Relaxed structures: Hf2ZrN

In Hf2ZrN, one N atom in 9 was replaced by B, C or O. All runs used one cell of 36 atoms, in which the atoms and the lattice relaxed.

Hf2ZrN (Cmmm), relaxed in N12 (VASP):
{"group": "Cmmm", "cell": {"a": 4.795, "b": 9.0, "c": 3.169}, "sites": [["Hf", "4i", 0, 0.1611, 0], ["N", "2d", 0, 0, 0.5], ["Zr", "2c", 0, 0.5, 0.5]]}

Hf2ZrN (Cmmm), relaxed in r2SCAN+SOC (our DFT code):
{"group": "Cmmm", "cell": {"a": 4.862, "b": 9.067, "c": 3.199}, "sites": [["Hf", "4i", 0, 0.1615, 0], ["N", "2d", 0, 0, 0.5], ["Zr", "2c", 0, 0.5, 0.5]]}

B substituting for N in Hf2ZrN (Cmmm), 1 in 9, relaxed in r2SCAN (our DFT code):
{"group": "Cmmm", "cell": {"a": 9.149, "b": 14.586, "c": 9.632}, "sites": [["B", "2d", 0, 0, 0.5], ["Hf", "4g", 0.1611, 0, 0], ["Hf", "8o", 0.1672, 0, 0.3282], ["Hf", "8p", 0.1608, 0.3331, 0], ["Hf", "16r", 0.1596, 0.3323, 0.3329], ["N", "4j", 0, 0.333, 0.5], ["N", "4k", 0, 0, 0.165], ["N", "8n", 0, 0.3328, 0.1661], ["Zr", "2c", 0, 0.5, 0.5], ["Zr", "4j", 0, 0.1675, 0.5], ["Zr", "4l", 0, 0.5, 0.1657], ["Zr", "8n", 0, 0.1664, 0.1663]]}

B substituting for N in Hf2ZrN (Cmmm), 1 in 9, relaxed in PBEsol (our DFT code):
{"group": "Cmmm", "cell": {"a": 9.099, "b": 14.367, "c": 9.573}, "sites": [["B", "2d", 0, 0, 0.5], ["Hf", "4g", 0.1611, 0, 0], ["Hf", "8o", 0.1674, 0, 0.3278], ["Hf", "8p", 0.1608, 0.3331, 0], ["Hf", "16r", 0.1598, 0.3324, 0.3328], ["N", "4j", 0, 0.3335, 0.5], ["N", "4k", 0, 0, 0.1653], ["N", "8n", 0, 0.3328, 0.1661], ["Zr", "2c", 0, 0.5, 0.5], ["Zr", "4j", 0, 0.1679, 0.5], ["Zr", "4l", 0, 0.5, 0.166], ["Zr", "8n", 0, 0.1663, 0.1663]]}

B substituting for N in Hf2ZrN (Cmmm), 1 in 9, relaxed in N12 (VASP):
{"group": "Cmmm", "cell": {"a": 9.073, "b": 14.386, "c": 9.537}, "sites": [["B", "2d", 0, 0, 0.5], ["Hf", "4g", 0.1607, 0, 0], ["Hf", "8o", 0.1675, 0, 0.3274], ["Hf", "8p", 0.1605, 0.3331, 0], ["Hf", "16r", 0.1592, 0.3323, 0.3324], ["N", "4j", 0, 0.3333, 0.5], ["N", "4k", 0, 0, 0.165], ["N", "8n", 0, 0.3325, 0.1659], ["Zr", "2c", 0, 0.5, 0.5], ["Zr", "4j", 0, 0.1667, 0.5], ["Zr", "4l", 0, 0.5, 0.1664], ["Zr", "8n", 0, 0.1659, 0.1664]]}

B substituting for N in Hf2ZrN (Cmmm), 1 in 9, relaxed in HSE06 (our DFT code):
{"group": "Cmmm", "cell": {"a": 9.202, "b": 14.544, "c": 9.639}, "sites": [["B", "2d", 0, 0, 0.5], ["Hf", "4g", 0.1594, 0, 0], ["Hf", "8o", 0.1661, 0, 0.3282], ["Hf", "8p", 0.1591, 0.3332, 0], ["Hf", "16r", 0.1579, 0.3321, 0.333], ["N", "4j", 0, 0.3322, 0.5], ["N", "4k", 0, 0, 0.1653], ["N", "8n", 0, 0.3326, 0.1663], ["Zr", "2c", 0, 0.5, 0.5], ["Zr", "4j", 0, 0.1667, 0.5], ["Zr", "4l", 0, 0.5, 0.1661], ["Zr", "8n", 0, 0.1665, 0.1654]]}

C substituting for N in Hf2ZrN (Cmmm), 1 in 9, relaxed in r2SCAN (our DFT code):
{"group": "Cmmm", "cell": {"a": 9.11, "b": 14.581, "c": 9.62}, "sites": [["C", "2d", 0, 0, 0.5], ["Hf", "4g", 0.1612, 0, 0], ["Hf", "8o", 0.1632, 0, 0.3318], ["Hf", "8p", 0.161, 0.3333, 0], ["Hf", "16r", 0.1605, 0.3328, 0.3332], ["N", "4j", 0, 0.3327, 0.5], ["N", "4k", 0, 0, 0.1662], ["N", "8n", 0, 0.333, 0.1665], ["Zr", "2c", 0, 0.5, 0.5], ["Zr", "4j", 0, 0.1657, 0.5], ["Zr", "4l", 0, 0.5, 0.1664], ["Zr", "8n", 0, 0.1666, 0.166]]}

C substituting for N in Hf2ZrN (Cmmm), 1 in 9, relaxed in PBEsol (our DFT code):
{"group": "Cmmm", "cell": {"a": 9.069, "b": 14.351, "c": 9.555}, "sites": [["C", "2d", 0, 0, 0.5], ["Hf", "4g", 0.1612, 0, 0], ["Hf", "8o", 0.1634, 0, 0.3317], ["Hf", "8p", 0.1611, 0.3333, 0], ["Hf", "16r", 0.1606, 0.3328, 0.3333], ["N", "4j", 0, 0.3331, 0.5], ["N", "4k", 0, 0, 0.1664], ["N", "8n", 0, 0.3332, 0.1665], ["Zr", "2c", 0, 0.5, 0.5], ["Zr", "4j", 0, 0.1656, 0.5], ["Zr", "4l", 0, 0.5, 0.1665], ["Zr", "8n", 0, 0.1665, 0.1661]]}

C substituting for N in Hf2ZrN (Cmmm), 1 in 9, relaxed in N12 (VASP):
{"group": "Cmmm", "cell": {"a": 9.038, "b": 14.369, "c": 9.518}, "sites": [["C", "2d", 0, 0, 0.5], ["Hf", "4g", 0.1608, 0, 0], ["Hf", "8o", 0.1629, 0, 0.3318], ["Hf", "8p", 0.1607, 0.3332, 0], ["Hf", "16r", 0.16, 0.3327, 0.3332], ["N", "4j", 0, 0.3327, 0.5], ["N", "4k", 0, 0, 0.1662], ["N", "8n", 0, 0.333, 0.1664], ["Zr", "2c", 0, 0.5, 0.5], ["Zr", "4j", 0, 0.1644, 0.5], ["Zr", "4l", 0, 0.5, 0.1668], ["Zr", "8n", 0, 0.1663, 0.1659]]}

C substituting for N in Hf2ZrN (Cmmm), 1 in 9, relaxed in HSE06 (our DFT code):
{"group": "Cmmm", "cell": {"a": 9.151, "b": 14.554, "c": 9.621}, "sites": [["C", "2d", 0, 0, 0.5], ["Hf", "4g", 0.1598, 0, 0], ["Hf", "8o", 0.1621, 0, 0.3317], ["Hf", "8p", 0.1595, 0.3333, 0], ["Hf", "16r", 0.159, 0.3327, 0.3333], ["N", "4j", 0, 0.3323, 0.5], ["N", "4k", 0, 0, 0.1663], ["N", "8n", 0, 0.3329, 0.1666], ["Zr", "2c", 0, 0.5, 0.5], ["Zr", "4j", 0, 0.1653, 0.5], ["Zr", "4l", 0, 0.5, 0.1665], ["Zr", "8n", 0, 0.1666, 0.1656]]}

O substituting for N in Hf2ZrN (Cmmm), 1 in 9, relaxed in r2SCAN (our DFT code):
{"group": "Cmmm", "cell": {"a": 9.052, "b": 14.6, "c": 9.599}, "sites": [["Hf", "4g", 0.1617, 0, 0], ["Hf", "8o", 0.1624, 0, 0.3317], ["Hf", "8p", 0.1618, 0.3334, 0], ["Hf", "16r", 0.1622, 0.3338, 0.3331], ["N", "4j", 0, 0.3341, 0.5], ["N", "4k", 0, 0, 0.1664], ["N", "8n", 0, 0.3336, 0.1666], ["O", "2d", 0, 0, 0.5], ["Zr", "2c", 0, 0.5, 0.5], ["Zr", "4j", 0, 0.1699, 0.5], ["Zr", "4l", 0, 0.5, 0.1669], ["Zr", "8n", 0, 0.1669, 0.1674]]}

O substituting for N in Hf2ZrN (Cmmm), 1 in 9, relaxed in PBEsol (our DFT code):
{"group": "Cmmm", "cell": {"a": 9.011, "b": 14.378, "c": 9.547}, "sites": [["Hf", "4g", 0.1617, 0, 0], ["Hf", "8o", 0.1623, 0, 0.3319], ["Hf", "8p", 0.1618, 0.3334, 0], ["Hf", "16r", 0.1623, 0.3338, 0.3331], ["N", "4j", 0, 0.3342, 0.5], ["N", "4k", 0, 0, 0.1663], ["N", "8n", 0, 0.3335, 0.1666], ["O", "2d", 0, 0, 0.5], ["Zr", "2c", 0, 0.5, 0.5], ["Zr", "4j", 0, 0.1701, 0.5], ["Zr", "4l", 0, 0.5, 0.1668], ["Zr", "8n", 0, 0.1669, 0.1674]]}

O substituting for N in Hf2ZrN (Cmmm), 1 in 9, relaxed in N12 (VASP):
{"group": "Cmmm", "cell": {"a": 8.98, "b": 14.4, "c": 9.51}, "sites": [["Hf", "4g", 0.1612, 0, 0], ["Hf", "8o", 0.1618, 0, 0.3317], ["Hf", "8p", 0.1614, 0.3335, 0], ["Hf", "16r", 0.1618, 0.3339, 0.333], ["N", "4j", 0, 0.3341, 0.5], ["N", "4k", 0, 0, 0.1663], ["N", "8n", 0, 0.3336, 0.1666], ["O", "2d", 0, 0, 0.5], ["Zr", "2c", 0, 0.5, 0.5], ["Zr", "4j", 0, 0.1699, 0.5], ["Zr", "4l", 0, 0.5, 0.167], ["Zr", "8n", 0, 0.1671, 0.1674]]}

O substituting for N in Hf2ZrN (Cmmm), 1 in 9, relaxed in r2SCAN+SOC (our DFT code):
{"group": "Cmmm", "cell": {"a": 9.043, "b": 14.604, "c": 9.591}, "sites": [["Hf", "4g", 0.1617, 0, 0], ["Hf", "8o", 0.1625, 0, 0.3317], ["Hf", "8p", 0.1619, 0.3334, 0], ["Hf", "16r", 0.1623, 0.3338, 0.3331], ["N", "4j", 0, 0.3341, 0.5], ["N", "4k", 0, 0, 0.1664], ["N", "8n", 0, 0.3336, 0.1666], ["O", "2d", 0, 0, 0.5], ["Zr", "2c", 0, 0.5, 0.5], ["Zr", "4j", 0, 0.1699, 0.5], ["Zr", "4l", 0, 0.5, 0.1669], ["Zr", "8n", 0, 0.1669, 0.1674]]}

O substituting for N in Hf2ZrN (Cmmm), 1 in 9, relaxed in HSE06 (our DFT code):
{"group": "Cmmm", "cell": {"a": 9.076, "b": 14.6, "c": 9.602}, "sites": [["Hf", "4g", 0.1604, 0, 0], ["Hf", "8o", 0.161, 0, 0.3317], ["Hf", "8p", 0.1605, 0.3334, 0], ["Hf", "16r", 0.161, 0.3338, 0.3331], ["N", "4j", 0, 0.3342, 0.5], ["N", "4k", 0, 0, 0.1663], ["N", "8n", 0, 0.3336, 0.1666], ["O", "2d", 0, 0, 0.5], ["Zr", "2c", 0, 0.5, 0.5], ["Zr", "4j", 0, 0.1702, 0.5], ["Zr", "4l", 0, 0.5, 0.1669], ["Zr", "8n", 0, 0.1669, 0.1675]]}
